Relaxed structures: P4/nmm PbClF(001) on F-43m InSb(100)

5 cells of PbClF(001) on 4 of InSb(100), with [2-10] along [01-1]; the film is strained by +1.0% and +1.0% in the plane and −1.1% along its normal. The learned potential PET-MAD placed the film on the substrate, for up to three pairs of terminations. DFT then relaxed up to 6 Å on each side of the interface, with the rest of the substrate held and the rest of the film rigid, and the same atoms of each slab alone.

The strained slab of P4/nmm PbClF(001) alone (30 Cl, 30 F and 30 Pb atoms), relaxed in r2SCAN+rVV10:
90
Lattice="0 9.2313 0 -9.2313 0 0 0 0 33.6" pbc="T T F"
Cl -6.137 0.38 7.171
Cl -2.446 2.227 7.171
Cl -7.985 4.074 7.171
Cl -4.291 5.919 7.172
Cl -0.598 7.763 7.171
Pb -8.916 1.305 8.227
Pb -5.224 3.151 8.225
Pb -1.532 4.997 8.225
Pb -7.069 6.844 8.226
Pb -3.377 8.69 8.226
F -1.526 0.382 9.685
F -4.295 1.303 9.684
F -7.063 2.227 9.685
F -0.603 3.15 9.684
F -3.372 4.073 9.683
F -6.141 4.995 9.683
F -8.91 5.919 9.681
F -2.449 6.84 9.683
F -5.217 7.766 9.684
F -7.986 8.686 9.684
Pb -6.142 0.38 11.142
Pb -2.45 2.227 11.142
Pb -7.988 4.073 11.142
Pb -4.296 5.919 11.142
Pb -0.604 7.765 11.141
Cl -8.911 1.302 12.179
Cl -5.218 3.149 12.179
Cl -1.526 4.995 12.179
Cl -7.064 6.841 12.179
Cl -3.372 8.687 12.179
Cl -6.141 0.38 14.306
Cl -2.448 2.226 14.306
Cl -7.987 4.072 14.306
Cl -4.295 5.919 14.306
Cl -0.602 7.765 14.306
Pb -8.912 1.303 15.337
Pb -5.22 3.149 15.337
Pb -1.527 4.995 15.337
Pb -7.066 6.842 15.337
Pb -3.373 8.688 15.337
F -1.528 0.378 16.799
F -4.298 1.303 16.803
F -7.066 2.224 16.799
F -0.606 3.149 16.803
F -3.374 4.07 16.799
F -6.144 4.995 16.803
F -8.913 5.917 16.799
F -2.452 6.842 16.803
F -5.22 7.763 16.799
F -7.991 8.688 16.803
Pb -6.142 0.383 18.261
Pb -2.449 2.229 18.261
Pb -7.988 4.075 18.261
Pb -4.295 5.922 18.261
Pb -0.603 7.768 18.261
Cl -8.911 1.302 19.293
Cl -5.218 3.149 19.293
Cl -1.526 4.995 19.293
Cl -7.064 6.841 19.293
Cl -3.372 8.687 19.293
Cl -6.141 0.38 21.42
Cl -2.448 2.226 21.42
Cl -7.987 4.072 21.42
Cl -4.295 5.919 21.42
Cl -0.602 7.765 21.42
Pb -8.913 1.304 22.469
Pb -5.22 3.15 22.469
Pb -1.528 4.997 22.469
Pb -7.066 6.843 22.469
Pb -3.374 8.689 22.469
F -1.524 0.378 23.933
F -4.295 1.305 23.934
F -7.062 2.225 23.933
F -0.602 3.151 23.934
F -3.37 4.071 23.933
F -6.141 4.997 23.934
F -8.909 5.917 23.933
F -2.448 6.844 23.934
F -5.216 7.763 23.933
F -7.987 8.69 23.934
Pb -6.154 0.382 25.406
Pb -2.461 2.228 25.406
Pb -8 4.074 25.406
Pb -4.308 5.92 25.406
Pb -0.615 7.767 25.406
Cl -8.899 1.304 26.47
Cl -5.206 3.151 26.47
Cl -1.514 4.997 26.47
Cl -7.053 6.843 26.47
Cl -3.36 8.69 26.47

The interface (30 Cl, 30 F, 28 In, 30 Pb and 28 Sb atoms), relaxed in r2SCAN+rVV10:
146
Lattice="0 9.2313 0 -9.2313 0 0 0 0 60.48" pbc="T T F"
Sb -9.226 2.305 7.848
Sb -4.61 6.92 7.848
In -9.227 0.554 9.956
In -9.225 4.045 9.96
In -4.611 5.17 9.956
In -4.609 8.661 9.96
Sb -6.917 0.003 11.484
Sb -2.305 0.004 11.486
Sb -6.92 4.62 11.486
Sb -2.301 4.619 11.484
In -6.903 2.314 13.145
In -2.329 2.313 13.143
In -6.944 6.929 13.143
In -2.288 6.929 13.145
Sb -4.616 2.308 14.767
Sb 0 2.308 14.767
Sb -4.616 6.923 14.767
Sb 0 6.923 14.767
In -4.616 0 16.398
In 0 0 16.398
In -4.616 4.616 16.398
In 0 4.616 16.398
Sb -6.923 0 18.03
Sb -2.308 0 18.03
Sb -6.923 4.616 18.03
Sb -2.308 4.616 18.03
In -6.923 2.308 19.662
In -2.308 2.308 19.662
In -6.923 6.923 19.662
In -2.308 6.923 19.662
Sb -4.616 2.308 21.294
Sb 0 2.308 21.294
Sb -4.616 6.923 21.294
Sb 0 6.923 21.294
In -4.616 0 22.926
In 0 0 22.926
In -4.616 4.616 22.926
In 0 4.616 22.926
Sb -6.923 0 24.558
Sb -2.308 0 24.558
Sb -6.923 4.616 24.558
Sb -2.308 4.616 24.558
In -2.459 6.921 26.121
In -6.806 2.327 26.244
In -2.455 2.3 26.227
In -6.851 6.911 26.227
Sb -0.111 6.886 27.685
Sb -0.029 2.472 27.786
Sb -4.567 6.651 27.919
Sb -4.602 2.59 28.054
In -5.028 9.207 28.976
In -8.81 0.037 29.214
Sb -0.287 4.739 29.559
In -3.647 4.699 30.221
In -6.662 5.351 30.423
Sb -6.863 8.335 30.899
Cl -0.481 0.277 33.211
Cl -5.945 2.137 33.22
Cl -2.209 3.903 33.233
Cl -7.819 5.715 33.245
Cl -4.055 7.636 33.188
Pb -6.842 8.666 34.117
Pb -3.173 1.199 34.331
Pb -8.734 3.026 34.346
Pb -5.01 4.878 34.298
Pb -1.349 6.754 34.331
F -0.41 4.866 35.747
F -3.159 5.814 35.744
F -5.914 6.674 35.731
F -8.774 7.623 35.739
F -4.978 0.298 35.753
F -7.818 1.23 35.754
F -1.357 2.107 35.765
F -4.094 3.052 35.756
F -6.864 3.954 35.75
F -2.263 8.559 35.75
Pb -0.39 0.252 37.214
Pb -5.954 2.111 37.207
Pb -7.779 5.829 37.178
Pb -4.139 7.658 37.201
Pb -2.253 3.966 37.255
Cl -3.181 1.19 38.252
Cl -8.719 3.037 38.252
Cl -5.027 4.883 38.252
Cl -1.334 6.729 38.252
Cl -6.873 8.575 38.252
Cl -0.411 0.268 40.379
Cl -5.949 2.114 40.379
Cl -2.257 3.96 40.379
Cl -7.796 5.807 40.379
Cl -4.103 7.653 40.379
Pb -3.182 1.191 41.41
Pb -8.721 3.037 41.41
Pb -5.029 4.883 41.41
Pb -1.336 6.729 41.41
Pb -6.875 8.576 41.41
F -5.029 0.266 42.872
F -7.799 1.191 42.876
F -1.336 2.112 42.872
F -4.107 3.037 42.876
F -6.875 3.958 42.872
F -0.414 4.883 42.876
F -3.183 5.805 42.872
F -5.953 6.729 42.876
F -8.722 7.651 42.872
F -2.261 8.576 42.876
Pb -0.412 0.271 44.334
Pb -5.95 2.117 44.334
Pb -2.258 3.963 44.334
Pb -7.797 5.81 44.334
Pb -4.104 7.656 44.334
Cl -3.181 1.19 45.366
Cl -8.719 3.037 45.366
Cl -5.027 4.883 45.366
Cl -1.334 6.729 45.366
Cl -6.873 8.575 45.366
Cl -0.411 0.268 47.493
Cl -5.949 2.114 47.493
Cl -2.257 3.96 47.493
Cl -7.796 5.807 47.493
Cl -4.103 7.653 47.493
Pb -3.183 1.192 48.542
Pb -8.722 3.038 48.542
Pb -5.029 4.885 48.542
Pb -1.336 6.731 48.542
Pb -6.875 8.577 48.542
F -5.025 0.266 50.006
F -7.796 1.193 50.007
F -1.332 2.113 50.006
F -4.103 3.039 50.007
F -6.871 3.959 50.006
F -0.411 4.885 50.007
F -3.179 5.805 50.006
F -5.95 6.732 50.007
F -8.717 7.651 50.006
F -2.257 8.578 50.007
Pb -0.424 0.27 51.479
Pb -5.963 2.116 51.479
Pb -2.27 3.962 51.479
Pb -7.809 5.808 51.479
Pb -4.116 7.655 51.479
Cl -3.169 1.192 52.542
Cl -8.707 3.039 52.542
Cl -5.015 4.885 52.542
Cl -1.323 6.731 52.542
Cl -6.861 8.577 52.542
